Relaxed structures: Nb6RuAu

One point defect at a time was put into Nb6RuAu: Nb vacancy; Ru vacancy; Au-on-Ru antisite. The perfect cell has 32 atoms. Its lattice was held, and the atoms relaxed.

Nb6RuAu (Pm-3), relaxed in PBEsol:
{"group": "Pm-3", "cell": {"a": 5.14}, "sites": [["Au", "1b", 0.5, 0.5, 0.5], ["Nb", "6g", 0, 0.2445, 0.5], ["Ru", "1a", 0, 0, 0]]}

Nb6RuAu (Pm-3), relaxed in r2SCAN+SOC:
{"group": "Pm-3", "cell": {"a": 5.177}, "sites": [["Au", "1b", 0.5, 0.5, 0.5], ["Nb", "6g", 0, 0.245, 0.5], ["Ru", "1a", 0, 0, 0]]}

A neutral Nb vacancy in Nb6RuAu (Pm-3), 32-atom cell, relaxed in r2SCAN:
{"group": "Imm2", "cell": {"a": 10.357, "b": 10.357, "c": 10.357}, "sites": [["Au", "4d", 0, 0.2509, 0.4985], ["Au", "4d", 0, 0.251, 0.9993], ["Nb", "2a", 0, 0, 0.3569], ["Nb", "2a", 0, 0, 0.6271], ["Nb", "2a", 0, 0, 0.8809], ["Nb", "2b", 0, 0.5, 0.1258], ["Nb", "2b", 0, 0.5, 0.3698], ["Nb", "2b", 0, 0.5, 0.6265], ["Nb", "2b", 0, 0.5, 0.8713], ["Nb", "8e", 0.127, 0.2496, 0.2481], ["Nb", "8e", 0.128, 0.247, 0.7493], ["Nb", "8e", 0.2476, 0.123, 0.5012], ["Nb", "8e", 0.2483, 0.1222, 0.0031], ["Ru", "4c", 0.2484, 0.5, 0.7542], ["Ru", "4c", 0.2495, 0.5, 0.2515]]}

A neutral Nb vacancy in Nb6RuAu (Pm-3), 32-atom cell, relaxed in PBEsol:
{"group": "Imm2", "cell": {"a": 10.279, "b": 10.279, "c": 10.279}, "sites": [["Au", "4d", 0, 0.2508, 0.9999], ["Au", "4d", 0, 0.2509, 0.4981], ["Nb", "2a", 0, 0, 0.3556], ["Nb", "2a", 0, 0, 0.6266], ["Nb", "2a", 0, 0, 0.8808], ["Nb", "2b", 0, 0.5, 0.1261], ["Nb", "2b", 0, 0.5, 0.3697], ["Nb", "2b", 0, 0.5, 0.6265], ["Nb", "2b", 0, 0.5, 0.8718], ["Nb", "8e", 0.1274, 0.2496, 0.2484], ["Nb", "8e", 0.1278, 0.2472, 0.7494], ["Nb", "8e", 0.2475, 0.1229, 0.5012], ["Nb", "8e", 0.2482, 0.1223, 0.0031], ["Ru", "4c", 0.2481, 0.5, 0.7538], ["Ru", "4c", 0.2496, 0.5, 0.2515]]}

A neutral Ru vacancy in Nb6RuAu (Pm-3), 32-atom cell, relaxed in r2SCAN:
{"group": "Im-3", "cell": {"a": 10.357}, "sites": [["Au", "8c", 0.25, 0.25, 0.25], ["Nb", "24g", 0, 0.1231, 0.2502], ["Nb", "24g", 0, 0.3775, 0.2525], ["Ru", "6b", 0, 0, 0.5]]}

A neutral Ru vacancy in Nb6RuAu (Pm-3), 32-atom cell, relaxed in PBEsol:
{"group": "Im-3", "cell": {"a": 10.279}, "sites": [["Au", "8c", 0.25, 0.25, 0.25], ["Nb", "24g", 0, 0.123, 0.2504], ["Nb", "24g", 0, 0.3775, 0.2524], ["Ru", "6b", 0, 0, 0.5]]}

A neutral Au-on-Ru antisite in Nb6RuAu (Pm-3), 32-atom cell, relaxed in r2SCAN:
{"group": "Im-3", "cell": {"a": 10.357}, "sites": [["Au", "2a", 0, 0, 0], ["Au", "8c", 0.25, 0.25, 0.25], ["Nb", "24g", 0, 0.1232, 0.2545], ["Nb", "24g", 0, 0.3775, 0.2504], ["Ru", "6b", 0, 0, 0.5]]}

A neutral Au-on-Ru antisite in Nb6RuAu (Pm-3), 32-atom cell, relaxed in PBEsol:
{"group": "Im-3", "cell": {"a": 10.279}, "sites": [["Au", "2a", 0, 0, 0], ["Au", "8c", 0.25, 0.25, 0.25], ["Nb", "24g", 0, 0.1232, 0.2544], ["Nb", "24g", 0, 0.3776, 0.2503], ["Ru", "6b", 0, 0, 0.5]]}

A neutral Au-on-Ru antisite in Nb6RuAu (Pm-3), 32-atom cell, relaxed in r2SCAN+SOC:
{"group": "Im-3", "cell": {"a": 10.354}, "sites": [["Au", "2a", 0, 0, 0], ["Au", "8c", 0.25, 0.25, 0.25], ["Nb", "24g", 0, 0.1233, 0.2544], ["Nb", "24g", 0, 0.3773, 0.2501], ["Ru", "6b", 0, 0, 0.5]]}
